Relaxed structures from a DFT study of the aqueous cleavage of the Si-O bond of Si(OSiH3)2(OH)-OSiH3 (a cluster model of SiO2) by HF with acetic acid; 3 further explicit waters, its parts already together

They can include metastable forms and fragments. Learned potentials proposed many of the starting structures.

The reactants' complex (2 C, 1 F, 21 H, 9 O and 4 Si atoms, singlet), relaxed in B3LYP-D4 in a continuum of water:
37
pbc="F F F"
O -0.187 2.139 0.152
Si 1.078 1.116 0.23
O 0.655 -0.347 -0.328
Si 0.979 -1.719 -1.177
O 2.263 1.745 -0.675
Si 2.901 2.105 -2.151
O 1.595 0.973 1.758
Si 2.153 0.003 2.968
F -2.326 1.224 1.2
C -0.702 -3.082 2.506
C -1.385 -1.98 1.756
O -1.37 -0.821 2.375
O -1.892 -2.155 0.643
O -0.773 2.74 -2.471
O -3.072 -0.227 -0.627
O -2.058 0.405 -2.875
H -1.044 1.844 0.584
H 2.25 -1.546 -1.922
H -0.126 -1.963 -2.132
H 1.105 -2.859 -0.242
H 2.68 3.54 -2.444
H 4.354 1.821 -2.106
H 2.257 1.273 -3.195
H 3.509 0.462 3.349
H 2.215 -1.402 2.502
H 1.246 0.114 4.132
H -2.828 0.497 0.072
H -0.902 -3.003 3.583
H 0.384 -2.969 2.356
H -1.014 -4.06 2.118
H -1.791 -0.052 1.864
H -1.336 3.522 -2.575
H -0.603 2.663 -1.504
H -2.628 0.011 -1.531
H -2.619 -1.045 -0.235
H -1.572 1.269 -2.78
H -1.398 -0.237 -3.179

The products' complex (2 C, 1 F, 21 H, 9 O and 4 Si atoms, singlet), relaxed in B3LYP-D4 in a continuum of water:
37
pbc="F F F"
O 0.056 1.21 1.45
Si -0.044 -0.402 1.548
O -1.407 -0.747 2.326
Si -2.57 -1.783 2.879
O 0.033 -1.133 0.12
Si -0.643 -1.808 -1.227
O -2.109 2.19 0.14
Si -3.563 1.502 0.553
F 1.199 -0.949 2.407
C 3.404 -2.368 -0.83
C 3.074 -0.905 -0.887
O 2.356 -0.551 -1.928
O 3.431 -0.117 -0.007
O -1.095 2.163 -2.437
O 2.283 2.244 0.566
O 1.611 1.918 -2.1
H -1.303 1.929 0.652
H -2.058 -2.479 4.082
H -3.763 -0.98 3.22
H -2.896 -2.769 1.824
H 0.214 -2.931 -1.664
H -1.994 -2.307 -0.882
H -0.747 -0.791 -2.295
H -4.584 2.183 -0.273
H -3.848 1.698 1.995
H -3.566 0.048 0.254
H 0.909 1.649 1.139
H 3.433 -2.813 -1.833
H 4.355 -2.523 -0.305
H 2.608 -2.868 -0.254
H 2.083 0.438 -1.935
H -1.496 2.166 -1.537
H -1.421 1.348 -2.849
H 2.822 1.432 0.378
H 2.812 2.807 1.152
H 1.792 2.305 -1.219
H 0.63 1.992 -2.223

An intermediate (2 C, 1 F, 21 H, 9 O and 4 Si atoms, singlet), relaxed in B3LYP-D4 in a continuum of water:
37
pbc="F F F"
O -0.632 1.087 0.263
Si 0.456 0.313 1.284
O 1.516 1.184 2.224
Si 1.527 1.854 3.725
O 0.394 -1.34 1.434
Si 1.303 -2.607 0.912
O 1.683 0.237 -0.014
Si 3.201 0.888 0.054
F -0.756 0.444 2.541
C -0.163 -0.711 -4.355
C 0.112 -0.176 -2.984
O 1.204 -0.646 -2.425
O -0.62 0.64 -2.413
O -3.38 0.316 -2.141
O -3.184 -0.712 2.284
O -3.143 0.984 0.338
H -2.104 1.085 0.36
H 2.867 2.46 3.916
H 1.308 0.83 4.776
H 0.497 2.914 3.852
H 1.094 -2.87 -0.532
H 2.748 -2.384 1.163
H 0.864 -3.798 1.679
H 3.842 0.545 -1.242
H 3.183 2.366 0.176
H 4.028 0.31 1.139
H -0.447 1.031 -0.704
H -1.09 -0.285 -4.756
H -0.237 -1.809 -4.308
H 0.683 -0.467 -5.016
H 1.343 -0.286 -1.483
H -3.607 -0.611 -2.313
H -2.432 0.404 -2.393
H -2.264 -0.44 2.502
H -3.125 -1.651 2.047
H -3.325 0.249 1.018
H -3.343 0.651 -0.608

An intermediate (2 C, 1 F, 21 H, 9 O and 4 Si atoms, singlet), relaxed in B3LYP-D4 in a continuum of water:
37
pbc="F F F"
O 0.811 1.021 0.587
Si -0.814 1.38 0.348
O -1.865 1.369 1.622
Si -2.48 2.454 2.703
O -1.357 1.497 -1.199
Si -1.476 2.691 -2.33
O -1.111 -0.459 0.269
Si -1.915 -1.368 1.445
F -0.516 3.055 0.496
C 2.737 -3.394 1.592
C 2.252 -2.206 0.818
O 1.789 -1.235 1.579
O 2.27 -2.145 -0.414
O 2.465 0.401 -1.705
O -0.224 -1.731 -1.657
O 0.536 -0.019 -3.61
H 1.348 1.782 0.858
H -1.396 3.07 3.504
H -3.387 1.696 3.596
H -3.245 3.513 2.002
H -2.363 3.779 -1.85
H -2.066 2.088 -3.546
H -0.142 3.252 -2.65
H -3.358 -1.056 1.458
H -1.3 -1.16 2.77
H -1.71 -2.768 1.009
H 0.667 -1.974 -1.328
H 3.195 -4.13 0.922
H 1.881 -3.848 2.116
H 3.457 -3.071 2.359
H 1.446 -0.437 1.073
H 1.904 0.827 -1.028
H 2.523 -0.514 -1.36
H -0.046 -1.137 -2.436
H -0.738 -0.983 -0.591
H 0.919 -0.453 -4.388
H 1.309 0.211 -3.034

An intermediate (2 C, 1 F, 21 H, 9 O and 4 Si atoms, singlet), relaxed in B3LYP-D4 in a continuum of water:
37
pbc="F F F"
O 0.678 0.712 1.137
Si -0.21 -0.947 1.054
O 0.835 -1.444 2.226
Si 1.119 -2.857 3.027
O -1.612 -0.141 1.448
Si -3.151 -0.73 1.69
O 0.209 -1.05 -0.536
Si -0.107 -2.047 -1.807
F -1.026 -2.461 1.03
C -0.437 1.945 -3.394
C -0.507 2.146 -1.912
O -1.706 2.394 -1.445
O 0.482 2.063 -1.173
O 3.26 0.471 0.909
O -1.829 2.607 1.137
O 2.922 0.898 -1.756
H 1.687 0.601 1.139
H -0.055 -3.252 3.841
H 1.453 -3.947 2.078
H 2.275 -2.618 3.922
H -3.184 -1.676 2.828
H -3.983 0.452 2.008
H -3.671 -1.379 0.465
H -1.564 -2.116 -2.072
H 0.412 -3.413 -1.556
H 0.579 -1.475 -2.989
H 0.495 1.302 0.358
H -0.85 0.948 -3.62
H -1.057 2.688 -3.914
H 0.602 1.99 -3.741
H -1.708 2.504 -0.429
H 3.272 0.587 -0.077
H 3.549 -0.441 1.067
H -1.087 3.111 1.505
H -1.663 1.673 1.398
H 2.059 1.365 -1.674
H 3.519 1.536 -2.174
